Relaxed structures: R-3m BaGeF6(11-20) on I4/mcm CsN3(110)

4 cells of BaGeF6(11-20) on 3 of CsN3(110), with [1-102] along [1-1-1]; the film is strained by −2.4% and −5.0% in the plane and +2.9% along its normal. The learned potential PET-MAD placed the film on the substrate, for up to three pairs of terminations. DFT then relaxed up to 6 Å on each side of the interface, with the rest of the substrate held and the rest of the film rigid, and the same atoms of each slab alone.

The interface (20 Ba, 24 Cs, 120 F, 20 Ge and 72 N atoms), relaxed in r2SCAN+rVV10:
256
Lattice="6.0835 0 0 -2.5619 18.0699 0 0 0 51.84" pbc="T T F"
Cs 1.317 1.48 6.763
Cs 0.463 7.504 6.763
Cs -0.391 13.527 6.763
N 0.859 4.484 7.553
N 0.005 10.507 7.553
N -0.849 16.531 7.553
N 0.864 4.497 8.729
N 0.01 10.521 8.729
N -0.844 16.544 8.729
N 5.349 0.884 8.891
N 4.356 1.513 8.889
N 3.363 2.142 8.888
N 4.495 6.907 8.891
N 3.503 7.536 8.889
N 2.509 8.165 8.888
N 3.641 12.931 8.891
N 2.649 13.56 8.889
N 1.655 14.188 8.888
N 0.869 4.51 9.907
N 0.015 10.533 9.907
N -0.839 16.556 9.907
Cs 3.912 4.522 11.055
Cs 3.058 10.545 11.055
Cs 2.204 16.568 11.055
Cs 1.304 1.509 11.236
Cs 0.45 7.532 11.236
Cs -0.403 13.556 11.236
N 4.349 1.506 12.281
N 3.495 7.529 12.281
N 2.641 13.552 12.281
N 4.349 1.506 13.465
N 1.774 3.741 13.465
N 0.88 4.518 13.465
N -0.013 5.294 13.465
N 3.495 7.529 13.465
N 0.92 9.765 13.465
N 0.027 10.541 13.465
N -0.867 11.317 13.465
N 2.641 13.552 13.465
N 0.066 15.788 13.465
N -0.827 16.564 13.465
N -1.721 17.34 13.465
N 4.349 1.506 14.649
N 3.495 7.529 14.649
N 2.641 13.552 14.649
Cs 1.307 1.506 15.762
Cs 3.922 4.518 15.762
Cs 0.453 7.529 15.762
Cs 3.068 10.541 15.762
Cs -0.4 13.552 15.762
Cs 2.214 16.564 15.762
N 0.88 4.518 16.875
N 0.027 10.541 16.875
N -0.827 16.564 16.875
N 5.243 0.73 18.059
N 4.349 1.506 18.059
N 3.455 2.282 18.059
N 0.88 4.518 18.059
N 4.389 6.753 18.059
N 3.495 7.529 18.059
N 2.601 8.305 18.059
N 0.027 10.541 18.059
N 3.535 12.776 18.059
N 2.641 13.552 18.059
N 1.747 14.329 18.059
N -0.827 16.564 18.059
N 0.88 4.518 19.242
N 0.027 10.541 19.242
N -0.827 16.564 19.242
Cs 3.071 10.544 20.237
Cs 3.891 4.507 20.317
Cs 2.216 16.576 20.297
Cs 1.27 1.509 20.519
Cs 0.455 7.479 20.524
Cs -0.397 13.581 20.495
N 3.506 7.548 21.615
N 2.642 13.556 21.552
N 4.273 1.525 21.982
N 1.578 3.998 22.427
N 0.994 9.868 22.533
N 0.027 10.539 22.546
N -1.674 17.144 22.503
N -0.939 11.211 22.561
N -0.671 16.54 22.639
N 0.567 4.552 22.672
N 2.695 13.592 22.731
N 3.455 7.561 22.793
N 0.326 15.931 22.772
N -0.435 5.117 22.916
N 4.196 1.554 23.157
N 2.75 13.625 23.906
N 3.396 7.571 23.969
N 4.12 1.579 24.337
Cs 3.024 10.6 24.571
Cs 3.273 4.613 24.736
Cs 2.545 16.607 24.71
F -0.078 0.648 27.24
F 0.769 5.192 27.236
F 1.624 9.713 27.265
F 2.519 14.262 27.283
F 1.616 2.749 27.497
F 2.485 7.251 27.547
F 3.362 11.785 27.525
F -1.803 16.283 27.53
F 3.132 4.54 28.214
F 3.994 9.065 28.237
F 2.255 0.002 28.298
F -1.205 13.564 28.271
Ge 1.379 4.156 28.541
Ba 3.982 1.882 28.622
Ge 2.252 8.673 28.564
Ge 3.129 13.203 28.564
Ge -2.059 17.702 28.566
Ba 4.855 6.414 28.716
Ba -0.363 10.925 28.745
Ba 0.514 15.427 28.754
F -0.359 3.778 28.893
F 0.516 8.298 28.927
F 1.393 12.808 28.904
F 2.279 17.31 28.867
F 0.302 1.021 29.708
F 1.218 5.539 29.698
F 2.086 10.064 29.712
F 2.959 14.57 29.738
F 1.931 3.154 29.949
F 2.805 7.689 29.988
F 3.66 12.19 29.981
F -1.554 16.705 29.994
F 3.125 0.73 31.056
F 3.992 5.252 31.061
F -1.216 9.763 31.064
F -0.335 14.282 31.068
F 4.692 2.797 31.168
F -0.511 7.307 31.181
F 0.37 11.826 31.183
F 1.261 16.345 31.181
F 0.068 4.509 32.222
F 0.946 9.027 32.222
F 1.827 13.543 32.226
F 2.716 18.06 32.234
Ba 0.96 1.855 32.31
Ba 1.84 6.369 32.329
Ba 2.717 10.888 32.332
Ba 3.598 15.409 32.343
Ge 4.419 4.094 32.377
Ge -0.786 8.612 32.383
Ge 0.095 13.131 32.385
Ge 0.981 17.654 32.379
F 2.679 3.727 32.483
F 3.559 8.243 32.492
F -1.643 12.758 32.489
F -0.757 17.278 32.482
F 3.217 0.814 33.641
F 4.892 2.917 33.639
F 4.097 5.332 33.641
F -0.312 7.434 33.639
F -1.106 9.849 33.641
F 0.569 11.951 33.639
F -0.225 14.367 33.641
F 1.449 16.469 33.639
F 0.177 0.819 34.836
F 1.857 2.923 34.832
F 1.058 5.336 34.836
F 2.737 7.441 34.832
F 1.938 9.854 34.836
F 3.617 11.958 34.832
F 2.819 14.371 34.836
F -1.586 16.475 34.832
F 2.293 0.048 36.112
Ba 4.055 1.869 36.108
F -0.267 3.692 36.103
Ge 1.454 4.127 36.108
F 3.174 4.565 36.112
Ba 4.936 6.387 36.108
F 0.614 8.209 36.103
Ge 2.335 8.644 36.108
F 4.054 9.083 36.112
Ba -0.267 10.904 36.108
F 1.494 12.727 36.103
Ge 3.215 13.162 36.108
F -1.149 13.6 36.112
Ba 0.613 15.422 36.108
F 2.374 17.244 36.103
Ge -1.988 17.679 36.108
F 0.175 0.814 37.383
F 1.85 2.917 37.381
F 1.056 5.332 37.383
F 2.73 7.434 37.381
F 1.936 9.849 37.383
F 3.611 11.951 37.381
F 2.816 14.367 37.383
F -1.593 16.469 37.381
F 3.219 0.819 38.578
F 4.898 2.923 38.574
F 4.1 5.336 38.578
F -0.305 7.441 38.574
F -1.103 9.854 38.578
F 0.576 11.958 38.574
F -0.223 14.371 38.578
F 1.456 16.475 38.574
F 2.667 3.725 39.708
F 3.548 8.242 39.708
F -1.655 12.759 39.708
F -0.775 17.277 39.708
Ge 4.406 4.093 39.833
Ge -0.797 8.61 39.833
Ge 0.083 13.127 39.833
Ge 0.964 17.645 39.833
Ba 0.945 1.853 39.917
Ba 1.825 6.37 39.917
Ba 2.706 10.888 39.917
Ba 3.586 15.405 39.917
F 0.051 4.504 40.027
F 0.932 9.022 40.027
F 1.812 13.539 40.027
F 2.693 18.057 40.027
F 4.665 2.773 41.024
F -0.538 7.291 41.024
F 0.342 11.808 41.024
F 1.223 16.326 41.024
F 3.079 0.71 41.161
F 3.96 5.227 41.161
F -1.244 9.745 41.161
F -0.363 14.262 41.161
F 1.918 3.203 42.253
F 2.799 7.72 42.253
F 3.679 12.238 42.253
F -1.524 16.755 42.253
F 0.328 1.058 42.553
F 1.208 5.575 42.553
F 2.089 10.093 42.553
F 2.969 14.61 42.553
F -0.372 3.792 43.294
F 0.508 8.309 43.294
F 1.389 12.826 43.294
F 2.269 17.344 43.294
Ba 3.942 1.897 43.498
Ba 4.822 6.415 43.498
Ba -0.381 10.932 43.498
Ba 0.499 15.45 43.498
Ge 1.358 4.173 43.689
Ge 2.239 8.691 43.689
Ge 3.119 13.208 43.689
Ge -2.084 17.726 43.689
F 2.224 0.023 44.025
F 3.105 4.541 44.025
F 3.985 9.058 44.025
F -1.218 13.575 44.025
F 1.582 2.741 44.701
F 2.463 7.258 44.701
F 3.343 11.776 44.701
F -1.86 16.293 44.701
F 5.923 0.67 44.997
F 0.72 5.187 44.997
F 1.6 9.704 44.997
F 2.481 14.222 44.997

The strained slab of R-3m BaGeF6(11-20) alone (20 Ba, 120 F and 20 Ge atoms), relaxed in r2SCAN+rVV10:
160
Lattice="6.0835 0 0 -2.5619 18.0699 0 0 0 32" pbc="T T F"
F 2.16 3.054 7.136
F 3.04 7.572 7.137
F 3.921 12.089 7.137
F -1.283 16.607 7.137
F 0.419 0.988 7.427
F 1.3 5.505 7.427
F 2.18 10.024 7.427
F 3.061 14.541 7.427
F -0.221 3.705 8.118
F 0.66 8.222 8.117
F 1.54 12.739 8.117
F 2.421 17.257 8.117
Ge 1.528 4.076 8.441
Ge 2.408 8.594 8.44
Ge 3.288 13.111 8.441
Ge -1.915 17.628 8.441
Ba 4.141 1.832 8.62
Ba 5.022 6.35 8.62
Ba -0.181 10.867 8.62
Ba 0.699 15.385 8.62
F 3.262 4.457 8.819
F 4.143 8.975 8.818
F -1.06 13.492 8.819
F -0.18 18.009 8.818
F 1.683 2.678 9.583
F 2.563 7.197 9.583
F 3.443 11.713 9.583
F -1.759 16.231 9.583
F 0.096 0.538 9.873
F 0.977 5.055 9.873
F 1.857 9.573 9.873
F 2.738 14.091 9.873
F 5 3.008 10.949
F -0.203 7.525 10.95
F 0.677 12.043 10.949
F 1.558 16.56 10.949
F 3.42 0.947 11.08
F 4.301 5.464 11.08
F -0.903 9.981 11.08
F -0.022 14.499 11.08
F 2.832 3.737 12.094
F 3.713 8.254 12.093
F -1.49 12.772 12.093
F -0.61 17.29 12.094
Ba 1.059 1.872 12.209
Ba 1.94 6.389 12.209
Ba 2.82 10.907 12.209
Ba 3.701 15.424 12.209
Ge 4.563 4.149 12.275
Ge -0.64 8.666 12.275
Ge 0.24 13.184 12.275
Ge 1.121 17.701 12.275
F 5.421 0 12.394
F 0.218 4.517 12.394
F 1.099 9.034 12.395
F 1.979 13.552 12.395
F 3.198 0.805 13.534
F 4.873 2.907 13.532
F 4.079 5.322 13.534
F -0.33 7.425 13.532
F -1.125 9.84 13.534
F 0.55 11.942 13.532
F -0.244 14.357 13.534
F 1.43 16.46 13.532
F 0.159 0.809 14.729
F 1.838 2.914 14.725
F 1.039 5.327 14.729
F 2.718 7.431 14.725
F 1.92 9.844 14.729
F 3.599 11.949 14.725
F 2.8 14.362 14.729
F -1.605 16.466 14.725
F 2.275 0.038 16.005
Ba 4.037 1.86 16.001
F -0.286 3.683 15.996
Ge 1.435 4.118 16.001
F 3.155 4.556 16.005
Ba 4.917 6.377 16.001
F 0.595 8.2 15.996
Ge 2.316 8.635 16.001
F 4.035 9.073 16.005
Ba -0.286 10.895 16.001
F 1.475 12.718 15.996
Ge 3.196 13.152 16.001
F -1.168 13.591 16.005
Ba 0.594 15.412 16.001
F 2.356 17.235 15.996
Ge -2.007 17.67 16.001
F 0.156 0.805 17.276
F 1.831 2.907 17.274
F 1.037 5.322 17.276
F 2.711 7.425 17.274
F 1.917 9.84 17.276
F 3.592 11.942 17.274
F 2.798 14.357 17.276
F -1.611 16.46 17.274
F 3.2 0.809 18.471
F 4.88 2.914 18.466
F 4.081 5.327 18.471
F -0.324 7.431 18.466
F -1.122 9.844 18.471
F 0.557 11.949 18.466
F -0.242 14.362 18.471
F 1.437 16.466 18.466
F 2.648 3.715 19.601
F 3.529 8.233 19.601
F -1.674 12.75 19.601
F -0.794 17.268 19.601
Ge 4.387 4.083 19.726
Ge -0.816 8.601 19.726
Ge 0.064 13.118 19.726
Ge 0.945 17.636 19.726
Ba 0.926 1.844 19.81
Ba 1.807 6.361 19.81
Ba 2.687 10.879 19.81
Ba 3.567 15.396 19.81
F 0.033 4.495 19.92
F 0.913 9.012 19.92
F 1.793 13.53 19.92
F 2.674 18.047 19.92
F 4.646 2.764 20.916
F -0.557 7.281 20.916
F 0.324 11.799 20.916
F 1.204 16.316 20.916
F 3.06 0.7 21.053
F 3.941 5.218 21.053
F -1.262 9.735 21.053
F -0.382 14.253 21.053
F 1.9 3.194 22.146
F 2.78 7.711 22.146
F 3.66 12.228 22.146
F -1.543 16.746 22.146
F 0.309 1.048 22.446
F 1.189 5.566 22.446
F 2.07 10.083 22.446
F 2.95 14.601 22.446
F -0.391 3.782 23.187
F 0.489 8.3 23.187
F 1.37 12.817 23.187
F 2.25 17.335 23.187
Ba 3.923 1.888 23.391
Ba 4.803 6.406 23.391
Ba -0.4 10.923 23.391
Ba 0.481 15.441 23.391
Ge 1.339 4.164 23.582
Ge 2.22 8.681 23.582
Ge 3.1 13.199 23.582
Ge -2.103 17.716 23.582
F 2.205 0.014 23.918
F 3.086 4.531 23.918
F 3.966 9.049 23.918
F -1.237 13.566 23.918
F 1.564 2.731 24.594
F 2.444 7.249 24.594
F 3.324 11.766 24.594
F -1.879 16.284 24.594
F 5.904 0.66 24.89
F 0.701 5.178 24.89
F 1.581 9.695 24.89
F 2.462 14.213 24.89
